Relaxed surfaces of Pt7RhFO15 (P31)

Miller indices refer to the conventional cell with roughly a = 7.0 Å, c = 17.2 Å. A slab's termination, or an adsorbate's site, needn't be the most stable one. Unless it was free, the lattice is the bulk crystal's, which may come from another functional.

A (0001) slab (3 F, 45 O, 21 Pt and 3 Rh atoms), relaxed in r2SCAN with the first 30 atoms held:
72
Lattice="6.9706 0 0 -3.4853 6.0367 0 0 0 30.6141" pbc="T T F"
O 5.098 0.42 12.01
O 0.578 2.393 11.959
O 4.816 3.467 12.041
O 2.944 1.689 12.894
F -0.052 4.687 12.889
O -2.944 5.923 12.871
O 2.318 4.013 13.683
Pt 2.254 0.086 13.891
Pt 0.594 2.956 13.891
Pt 4.064 3.025 13.853
Pt 2.307 6.025 13.876
O 5.81 1.985 14.076
O 4.036 0.256 14.845
O -1.726 4.383 14.768
O 1.324 1.471 14.925
O 0.577 3.793 15.705
O 3.043 5.603 15.706
O 3.469 2.683 15.762
Pt -1.201 4.036 16.636
O 2.287 0.002 16.716
Rh 0.541 0.998 16.731
Pt 4.044 1 16.71
Pt 2.312 4.016 16.721
O 5.784 2.023 16.766
O 1.56 2.437 17.743
O 4.057 4.205 17.711
O 1.124 5.341 17.661
O -0.172 0.525 18.573
O 4.036 1.705 18.596
F -0.547 3.648 18.591
O 3.426 2.656 7.141
F 0.624 3.854 7.096
O 3.021 5.636 7.211
O 5.795 2.029 7.878
O 2.284 0.016 7.951
Pt 4.034 1.099 8.147
Pt -1.172 4.032 8.126
Pt 0.532 0.94 8.211
Pt 2.421 4.018 8.159
O 1.706 2.35 9.12
O 1.159 5.376 9.059
O 4.117 4.156 9.169
O -0.207 0.578 10.041
O -0.444 3.614 10.004
O 4.08 1.687 10.094
O 2.333 0.011 10.839
Pt 0.618 5.056 10.913
Pt -1.161 2.037 11.033
Pt 2.324 2.036 10.994
Rh -2.89 5.052 11.017
O 2.344 4.052 11.069
O 2.331 0.004 19.377
Pt 5.787 1.916 19.581
Pt 2.319 2.013 19.568
Pt -2.893 5.039 19.586
Pt 0.615 5.062 19.617
O 2.343 4.041 19.835
O 0.554 2.328 20.475
O 4.758 3.371 20.526
O 5.053 0.415 20.624
O 2.97 1.691 21.442
O -0.081 4.618 21.442
O -2.927 5.858 21.422
Pt 2.34 0.018 22.42
Rh 5.724 0.044 22.411
Pt 0.642 2.937 22.414
Pt 4.132 3.125 22.396
O 2.341 4.033 22.618
O -1.144 2.029 22.693
O 4.059 0.19 23.365
O 1.278 1.378 23.396
O -1.827 4.461 23.386

A (0001) slab (3 F, 45 O, 21 Pt and 3 Rh atoms), relaxed in r2SCAN with the first 30 atoms held:
72
Lattice="6.9706 0 0 -3.4853 6.0367 0 0 0 30.6638" pbc="T T F"
O -1.726 4.383 11.934
O 4.036 0.256 12.011
O 1.324 1.471 12.091
O 3.469 2.683 12.928
O 0.577 3.793 12.871
O 3.043 5.603 12.871
Pt -1.201 4.036 13.802
O 2.287 0.002 13.882
Rh 0.541 0.998 13.897
Pt 4.044 1 13.876
O 5.784 2.023 13.932
Pt 2.312 4.016 13.887
O 1.124 5.341 14.827
O 1.56 2.437 14.909
O 4.057 4.205 14.877
O -0.172 0.525 15.739
O 4.036 1.705 15.762
F -0.547 3.648 15.757
O 2.336 0.001 16.55
Pt 2.318 2.007 16.721
Pt -2.886 5.022 16.744
Pt 5.769 1.909 16.758
Pt 0.628 5.073 16.758
O 2.347 4.039 16.944
O 0.553 2.351 17.636
O 4.731 3.367 17.713
O 5.035 0.411 17.792
O 2.913 1.663 18.629
O -0.087 4.64 18.573
O -2.889 5.871 18.573
O -0.37 3.599 7.095
O 4.168 1.874 7.185
O -0.044 0.652 7.253
O 2.431 4.06 7.924
O 2.447 0.019 7.99
Pt 0.67 4.986 7.956
Pt -1.087 2.058 8.166
Pt 2.507 2.061 8.168
Rh -2.838 5.185 8.22
O 5.129 0.371 9.1
O 0.674 2.318 9.152
O 4.802 3.487 9.168
O -2.925 5.904 10.048
O 3.017 1.637 10.074
F -0.118 4.662 10.183
O 2.323 4.012 10.758
Pt 4.086 3.034 11.009
Pt 2.293 6.024 11.006
Pt 2.27 0.071 11.084
Pt 0.603 2.967 11.055
O 5.817 1.987 11.243
Pt 0.582 2.984 19.508
Pt 4.077 2.998 19.596
O 2.33 4.004 19.594
Pt -1.158 6.023 19.568
Rh 2.362 6.012 19.614
O -1.141 1.984 19.798
O 1.324 1.417 20.54
O -1.733 4.358 20.512
O 4.073 0.102 20.572
F 0.543 3.753 21.447
O 3.506 2.62 21.485
O 3.094 5.684 21.463
Pt 4.121 0.9 22.402
Pt 0.639 1.116 22.426
Pt 2.399 4.049 22.477
Pt -1.315 4.053 22.511
O 2.306 0.017 22.738
O 5.794 2.015 22.666
O 1.638 2.48 23.411
O 1.244 5.364 23.386
O 4.025 4.255 23.511

A (10-11) slab (6 F, 90 O, 42 Pt and 6 Rh atoms), relaxed in r2SCAN with the first 54 atoms held:
144
Lattice="6.9706 0 0 3.4853 18.1383 0 0 0 24.9581" pbc="T T F"
O 7.547 9.73 10.933
O 4.082 15.798 10.871
Pt 0.579 1.708 11.036
Pt 4.073 1.679 11.049
O 4.074 3.708 11.036
Pt 2.33 4.716 11.028
Pt 5.807 4.724 11.039
O 7.549 5.732 11.006
Pt 4.064 7.728 11.04
Pt 5.77 10.689 11.013
Pt 7.599 13.822 11.019
Pt 7.565 7.741 11.118
Pt 2.312 10.763 11.061
Pt 4.084 13.791 11.062
Pt 5.822 16.81 11.058
Rh 9.321 16.81 11.084
O 4.057 11.759 11.212
O 7.565 17.819 11.268
O 6.816 3.291 12.047
O 2.944 6.379 11.981
O 3.469 9.414 11.999
F 6.423 12.403 12.029
O 6.883 15.389 12.032
O 6.602 0.282 12.057
O 2.299 1.56 12.058
O 5.81 7.592 12.096
O 9.317 13.652 12.056
O 5.098 5.123 12.883
O 8.295 8.222 12.863
O 8.53 11.2 12.889
O 4.731 14.154 12.946
O 4.658 1.976 12.957
O 2.345 4.097 12.95
O 5.784 10.142 12.955
O 9.297 16.175 12.99
O 5.269 17.132 12.966
O 7.512 5.758 13.673
Pt 4.096 3.644 13.844
Pt 2.254 6.786 13.825
F 7.57 17.81 13.842
Pt 2.263 0.718 13.887
Pt 5.918 0.717 13.889
Rh 7.565 3.737 13.866
Pt 5.792 6.739 13.912
Pt 4.044 9.748 13.9
Rh 7.512 9.767 13.909
O 4.036 11.761 13.864
Pt 9.289 12.766 13.898
O 7.523 13.743 13.878
Pt 7.561 15.713 13.908
Pt 4.082 15.791 13.91
O 4.036 7.742 13.981
Pt 5.769 12.769 14.003
O 0.612 1.729 14.127
O 4.642 10.237 7.13
O 1.267 4.103 7.21
O 1.581 7.111 7.216
O 2.325 11.996 7.247
O 5.027 13.143 7.235
O 8.211 16.172 7.229
O 5.16 1.033 7.261
O 5.849 5.994 7.266
O 5.838 17.98 7.288
O 4.005 7.777 7.868
O 7.507 9.772 7.946
O 7.535 13.758 7.926
O 4.094 3.781 7.98
O 4.034 15.714 7.982
F 0.619 1.681 8.068
Pt 5.652 8.91 8.061
Pt 5.657 2.639 8.199
Pt 2.383 2.859 8.194
Pt 7.571 5.666 8.161
Rh 4.186 5.831 8.231
Pt 2.226 8.67 8.212
Rh 4.028 11.764 8.177
Pt 7.633 11.761 8.212
Pt 5.764 14.652 8.205
Pt 9.22 14.823 8.222
Pt 4.197 17.645 8.243
Pt 7.584 17.777 8.22
O 5.803 11.467 9.149
O 3.451 1.367 9.176
O 6.426 4.265 9.164
O 2.382 5.488 9.155
F 6.869 7.418 9.166
O 2.98 10.333 9.201
O 3.337 13.378 9.235
O 6.494 16.35 9.207
O 9.369 17.474 9.2
O 4.816 6.165 10.04
O 1.35 0.124 10.076
O 5.82 1.819 10.069
O 1.668 3.087 10.087
O 2.326 7.958 10.098
O 5.223 9.053 10.081
O 5.835 13.966 10.085
O 8.667 15.165 10.145
O 8.095 12.105 10.156
F 3.394 5.343 14.711
O 2.936 2.354 14.809
O 5.818 3.58 14.839
O 2.922 14.45 14.831
O 3.495 17.459 14.849
O 6.537 8.343 14.871
O 2.277 9.582 14.851
O 6.78 11.311 14.941
O 5.826 15.433 14.871
O 5.17 1.148 15.712
O 1.316 4.115 15.73
O 1.753 7.11 15.747
O 8.267 16.177 15.733
O 5.774 18.038 15.73
O 5.751 5.966 15.828
O 4.632 10.059 15.806
O 9.258 12.038 15.767
O 5.084 13.229 15.784
Pt 2.396 2.662 16.717
Pt 5.873 2.817 16.692
Pt 5.847 8.677 16.727
Pt 2.308 8.76 16.699
Pt 4.089 11.839 16.734
Pt 7.459 11.808 16.72
Pt 9.367 14.747 16.737
Rh 5.84 14.959 16.749
Pt 3.967 17.828 16.737
Pt 7.555 17.849 16.724
Pt 7.574 5.722 16.756
O 0.59 1.726 16.922
O 7.562 13.816 16.909
O 4.095 3.761 16.97
Pt 4.017 5.772 16.959
O 4.048 7.756 17.023
O 7.542 9.758 16.992
O 4.079 15.837 17.037
O 3.429 1.317 17.678
O 6.571 4.318 17.711
O 6.953 7.367 17.694
O 5.788 11.578 17.701
O 3.413 13.413 17.731
O 6.565 16.457 17.692
O 9.267 17.596 17.707
O 2.298 5.555 17.821
F 3.019 10.395 17.778

A (10-11) slab (6 F, 90 O, 42 Pt and 6 Rh atoms), relaxed in r2SCAN with the first 54 atoms held:
144
Lattice="6.9706 0 0 3.4853 18.1383 0 0 0 24.9581" pbc="T T F"
O 7.547 9.73 10.933
O 4.082 15.798 10.871
Pt 0.579 1.708 11.036
Pt 4.073 1.679 11.049
O 4.074 3.708 11.036
Pt 2.33 4.716 11.028
Pt 5.807 4.724 11.039
O 7.549 5.732 11.006
Pt 4.064 7.728 11.04
Pt 5.77 10.689 11.013
Pt 7.599 13.822 11.019
Pt 7.565 7.741 11.118
Pt 2.312 10.763 11.061
Pt 4.084 13.791 11.062
Pt 5.822 16.81 11.058
Rh 9.321 16.81 11.084
O 4.057 11.759 11.212
O 7.565 17.819 11.268
O 6.816 3.291 12.047
O 2.944 6.379 11.981
O 3.469 9.414 11.999
F 6.423 12.403 12.029
O 6.883 15.389 12.032
O 6.602 0.282 12.057
O 2.299 1.56 12.058
O 5.81 7.592 12.096
O 9.317 13.652 12.056
O 5.098 5.123 12.883
O 8.295 8.222 12.863
O 8.53 11.2 12.889
O 4.731 14.154 12.946
O 4.658 1.976 12.957
O 2.345 4.097 12.95
O 5.784 10.142 12.955
O 9.297 16.175 12.99
O 5.269 17.132 12.966
O 7.512 5.758 13.673
Pt 4.096 3.644 13.844
Pt 2.254 6.786 13.825
F 7.57 17.81 13.842
Pt 2.263 0.718 13.887
Pt 5.918 0.717 13.889
Rh 7.565 3.737 13.866
Pt 5.792 6.739 13.912
Pt 4.044 9.748 13.9
Rh 7.512 9.767 13.909
O 4.036 11.761 13.864
Pt 9.289 12.766 13.898
O 7.523 13.743 13.878
Pt 7.561 15.713 13.908
Pt 4.082 15.791 13.91
O 4.036 7.742 13.981
Pt 5.769 12.769 14.003
O 0.612 1.729 14.127
O 4.656 10.247 7.127
O 1.274 4.106 7.205
O 1.58 7.111 7.213
O 2.326 11.982 7.248
O 5.035 13.138 7.236
O 8.21 16.176 7.237
O 5.153 1.038 7.257
O 5.849 5.997 7.266
O 5.835 17.987 7.282
O 4.004 7.781 7.869
O 7.505 9.771 7.942
O 7.535 13.757 7.928
O 4.097 3.781 7.961
O 4.034 15.717 7.972
F 0.616 1.681 8.071
Pt 5.652 8.909 8.06
Pt 5.659 2.645 8.196
Pt 2.389 2.859 8.19
Pt 7.572 5.666 8.159
Rh 4.186 5.831 8.228
Pt 2.223 8.671 8.21
Rh 4.025 11.765 8.179
Pt 7.628 11.759 8.21
Pt 5.761 14.654 8.203
Pt 9.224 14.826 8.226
Pt 4.191 17.652 8.236
Pt 7.58 17.782 8.22
O 3.442 1.366 9.178
O 6.415 4.273 9.16
O 2.384 5.486 9.151
F 6.866 7.418 9.166
O 2.978 10.332 9.2
O 5.801 11.469 9.152
O 3.336 13.387 9.235
O 6.456 16.369 9.192
O 9.369 17.487 9.199
O 4.812 6.163 10.04
O 1.346 0.124 10.08
O 5.82 1.814 10.068
O 1.633 3.104 10.077
O 2.326 7.949 10.095
O 5.223 9.053 10.081
O 5.835 13.961 10.083
O 8.583 15.215 10.114
O 8.104 12.109 10.154
F 3.392 5.342 14.712
O 2.961 2.338 14.82
O 5.819 3.561 14.832
O 2.932 14.445 14.834
O 6.537 8.342 14.869
O 2.275 9.596 14.854
O 6.788 11.316 14.938
O 5.826 15.437 14.871
O 3.489 17.456 14.851
O 5.179 1.141 15.719
O 1.315 4.113 15.73
O 1.746 7.112 15.746
O 8.266 16.172 15.736
O 5.774 18.037 15.731
O 5.751 5.961 15.822
O 4.64 10.063 15.806
O 9.26 12.045 15.771
O 5.094 13.226 15.788
Pt 2.393 2.664 16.719
Pt 5.871 2.816 16.696
Pt 5.847 8.675 16.728
Pt 2.312 8.756 16.703
Pt 4.09 11.837 16.735
Pt 7.461 11.805 16.724
Pt 9.367 14.745 16.738
Rh 5.841 14.959 16.749
Pt 3.97 17.831 16.741
Pt 7.556 17.848 16.723
Pt 7.574 5.722 16.755
O 0.591 1.727 16.927
O 7.562 13.815 16.912
O 4.092 3.761 16.972
Pt 4.018 5.768 16.958
O 4.048 7.753 17.019
O 7.543 9.753 16.993
O 4.079 15.839 17.038
O 3.419 1.312 17.681
O 6.568 4.321 17.711
O 6.939 7.355 17.696
O 5.789 11.578 17.705
O 3.415 13.412 17.732
O 6.559 16.46 17.688
O 9.266 17.609 17.711
O 2.295 5.561 17.824
F 3.021 10.392 17.779

A (10-10) slab (6 F, 90 O, 42 Pt and 6 Rh atoms), relaxed in r2SCAN with the first 59 atoms held:
144
Lattice="6.9706 0 0 0 17.1043 0 0 0 27.1552" pbc="T T F"
O 0.594 3.875 11.421
O 5.785 5.91 11.54
O 5.83 8.6 11.537
Pt 5.739 11.427 11.467
Rh 2.35 2.864 11.583
Pt 5.822 2.854 11.558
Pt 2.307 11.412 11.564
O 5.773 14.251 11.55
O 5.821 16.92 11.552
O 4.082 1.838 11.719
O 4.026 10.407 11.666
O 3.116 4.706 11.964
O 3.043 13.241 11.986
O 1.173 6.602 12.25
O 1.124 15.196 12.248
Pt 0.628 0.024 12.517
Pt 0.611 8.47 12.531
Rh 4.079 8.565 12.52
Pt 4.084 0.009 12.567
O 6.883 1.838 12.95
F 6.919 10.425 12.903
O 5.245 12.304 13.207
O 5.269 3.793 13.25
O 4.097 6.759 13.435
O 4.057 15.247 13.385
Pt 2.432 5.725 13.548
Pt 5.749 5.725 13.545
O 2.344 8.55 13.535
O 2.347 0.209 13.55
O 2.326 2.899 13.592
O 2.318 11.218 13.576
Pt 5.77 14.172 13.553
Pt 2.312 14.257 13.574
O 0.577 13.241 13.797
F 0.599 4.724 13.851
O 6.482 7.54 13.948
F 6.423 16.127 13.941
O 4.816 9.577 14.122
O 4.731 0.978 14.222
Pt 0.59 2.769 14.611
Pt 4.082 2.842 14.587
Pt 0.594 11.427 14.633
Pt 4.064 11.389 14.564
O 3.477 4.728 14.947
O 3.469 13.298 14.907
O 0.553 0.901 15.239
O 1.689 6.68 15.176
O 0.578 9.495 15.197
O 1.56 15.278 15.152
O 5.825 2.849 15.61
O 5.802 5.517 15.567
Pt 2.33 8.544 15.555
Pt 5.807 8.556 15.563
O 5.81 11.612 15.605
O 5.784 14.302 15.567
Pt 2.318 17.091 15.582
Pt 5.769 0.024 15.68
O 2.913 1.895 15.927
O 4.036 16.131 15.885
O 0.47 14.554 6.87
O 1.765 12.118 7.161
O 5.823 11.232 7.531
O 4.072 13.183 7.648
Pt 2.19 13.936 7.553
Pt 5.81 14.205 7.669
F 2.555 16.021 7.749
O 5.786 2.752 7.803
O 1.253 9.499 8.14
O 1.152 1.042 8.188
Pt 0.569 11.298 8.524
Pt 4.139 11.363 8.537
Pt 0.528 2.834 8.739
Pt 4.177 2.712 8.781
O 3.915 0.787 8.925
O 0.157 4.699 8.872
O 4.032 9.4 9.022
O 0.006 13.236 8.962
O 4.812 15.248 9.027
O 4.983 6.749 9.117
O 2.378 5.674 9.512
Pt 2.251 8.584 9.532
Pt 5.653 17.001 9.46
Pt 2.16 17.075 9.49
O 2.371 2.958 9.622
O 0.54 7.482 9.586
Pt 5.74 8.46 9.561
O 2.344 11.538 9.558
O 2.293 14.299 9.572
O 0.437 16.039 9.648
O 6.407 10.382 9.894
O 6.507 1.684 10.048
O 4.879 4.019 10.086
O 4.795 12.447 10.087
Pt 0.645 5.675 10.495
Pt 4.028 5.781 10.535
Pt 0.548 14.233 10.575
Rh 3.995 14.246 10.555
O 3.309 7.59 10.977
O 3.36 16.11 10.96
O 1.741 0.947 11.184
O 1.588 9.544 11.152
O 0.556 12.385 11.352
O 4.066 7.614 15.874
O 3.053 10.369 15.919
O 1.289 3.813 16.219
O 1.366 12.392 16.15
Pt 0.626 5.672 16.537
Pt 4.061 5.714 16.533
Rh 0.578 14.2 16.607
Pt 3.969 14.261 16.65
O 6.953 7.561 16.875
O 5.05 1.165 17.122
O 6.731 15.964 17.127
O 5.214 9.539 17.241
O 4.166 3.93 17.468
O 2.327 5.86 17.492
O 4.054 12.445 17.528
Rh 5.885 2.966 17.584
O 2.292 8.601 17.595
Pt 2.305 11.414 17.614
Pt 5.868 11.465 17.583
O 2.209 14.247 17.605
O 2.247 16.987 17.573
Pt 2.466 2.907 17.713
O 6.599 13.214 17.97
O 6.717 4.74 18.077
O 0.578 10.534 18.146
O 0.688 2.065 18.151
O 4.542 6.67 18.18
O 4.419 15.219 18.319
Pt 0.412 0.18 18.412
Pt 4.084 17.092 18.475
Rh 0.527 8.449 18.556
Pt 4.049 8.518 18.595
O 3.496 1.803 19
F 3.378 10.409 19.104
Pt 6.158 6.346 19.204
O 5.799 0.068 19.407
O 2.087 3.957 19.382
O 5.819 8.333 19.627
Pt 2.64 5.781 19.68
O 0.928 6.671 19.901
F 4.555 5.108 20.065
O 3.157 7.599 20.074

A (01-11) slab (6 F, 90 O, 42 Pt and 6 Rh atoms), relaxed in r2SCAN with the first 58 atoms held:
144
Lattice="6.9706 0 0 -3.4853 18.1383 0 0 0 27.1036" pbc="T T F"
O 4.082 3.798 11.45
O 4.097 9.009 11.43
O 3.313 0.895 11.741
O -0.489 9.916 11.655
Pt -1.222 8.071 11.878
Pt 2.432 8.072 11.881
O -1.161 14.308 11.861
Pt -2.926 17.118 11.913
Rh 0.541 17.139 11.908
O 5.821 1.835 11.966
O 1.324 15.279 12.063
O 5.269 6.151 12.243
O 0.578 12.175 12.181
F 0.599 7.228 12.5
O 2.944 13.291 12.533
O -0.087 4.208 12.61
Pt 0.628 2.352 12.806
Pt -1.164 11.412 12.839
Pt 2.33 11.398 12.836
Pt 4.084 2.355 12.859
O 2.326 5.421 12.863
O 2.287 17.456 12.852
O 1.689 9.514 13.099
O 1.124 0.441 13.196
O -2.935 15.608 13.235
O 3.477 7.598 13.532
O 4.074 10.618 13.475
O -0.442 16.649 13.599
O 2.347 2.871 13.719
Pt 2.254 14.765 13.714
Pt 4.082 5.699 13.821
Pt -1.178 14.784 13.81
Pt 0.59 5.638 13.867
O -1.169 8.548 13.854
O -1.872 12.88 14.024
O 4.731 3.82 14.097
O 0.541 13.87 14.241
O 4.057 0.867 14.25
F 6.423 1.882 14.483
O -0.154 10.929 14.523
Pt 0.579 9.062 14.729
O 2.345 12.123 14.72
O -1.146 6.046 14.782
Pt 4.073 9.047 14.758
Pt 2.284 18.048 14.767
Pt -1.173 18.135 14.758
O 1.3 7.174 14.987
O 0.553 4.085 15.081
O 1.76 16.171 15.062
O -2.909 17.251 15.307
O 2.913 5.251 15.399
F 3.433 14.298 15.401
O 2.299 9.588 15.618
Pt 2.318 3.337 15.709
Pt 4.096 12.331 15.701
Rh 0.594 12.417 15.659
Pt 5.769 3.405 15.789
O -1.167 15.27 15.772
O 5.791 3.42 7.441
O 0.212 5.577 7.845
O 2.356 6.885 8.146
Pt 0.532 3.76 8.306
O 1.181 1.907 8.386
Pt 4.187 3.68 8.387
O 3.809 16.363 8.437
O 3.668 9.028 8.721
F -0.947 17.941 8.666
O 2.365 4.204 9.088
Pt 0.733 6.973 9.086
Pt 4.019 7.226 9.099
O -1.046 10.229 9.104
Pt -1.478 15.96 9.137
O 3.927 1.93 9.204
O 4.847 5.335 9.23
O -1.875 14.115 9.317
Pt 2.174 15.769 9.443
O 0.356 15.174 9.468
F 0.136 12.329 9.613
O -0.469 3.124 9.926
O -1.133 7.596 9.918
O 2.365 13.642 9.862
Pt 5.679 1.24 9.975
Pt 2.171 1.333 9.982
Rh 4.264 10.348 9.952
Pt 0.654 10.38 10.015
O 1.42 17.56 10.088
O 1.342 8.527 10.253
O 0.455 0.399 10.464
O 0.576 5.651 10.593
O 3.165 6.541 10.799
O 2.41 10.874 10.818
O 3.554 15.665 10.757
Pt 4.088 13.741 10.949
Pt 0.592 13.779 10.946
O -1.166 16.875 10.944
Rh 2.332 4.723 10.98
Pt 5.804 4.713 10.97
O -2.15 11.89 11.128
O 1.727 2.8 11.244
O 1.59 1.475 15.927
O 4.654 10.479 16.008
O 4.127 7.651 16.19
O 4.017 2.501 16.286
O -0.41 8.639 16.423
O -0.043 17.659 16.369
O -1.154 12.864 16.53
Rh -1.115 6.78 16.6
Pt 0.609 15.763 16.63
O 5.768 0.653 16.659
Pt 2.411 6.764 16.713
Pt -2.875 15.803 16.671
O 5.029 4.945 16.77
O 1.399 13.903 16.752
O 0.681 11.043 17.154
O 0.641 6.112 17.396
O -0.256 2.79 17.521
O 3.086 11.973 17.458
O 2.348 16.315 17.51
Rh 0.586 0.978 17.631
O 2.23 3.869 17.63
Pt 2.372 10.094 17.567
Pt -1.02 10.194 17.615
Pt 3.966 1.018 17.674
O -2.2 17.225 17.756
O 1.857 8.264 17.895
O 4.177 14.337 18.061
Pt 0.396 4.445 18.326
O 3.433 6.169 18.308
F 4.169 9.408 18.331
Pt 4.061 4.291 18.441
O -0.215 15.28 18.356
Pt -0.936 13.377 18.496
O 2.219 1.272 18.571
Pt 2.355 13.652 18.576
O 4.412 2.479 18.924
O -1.442 11.538 18.866
O 0.63 17.676 19.093
O 6.548 0.619 19.221
O 5.779 4.685 19.294
O 0.704 12.876 19.254
Pt -1.103 16.712 19.407
Pt 2.533 16.931 19.467
O 2.086 15.029 19.849
O -2.709 16.579 20.295
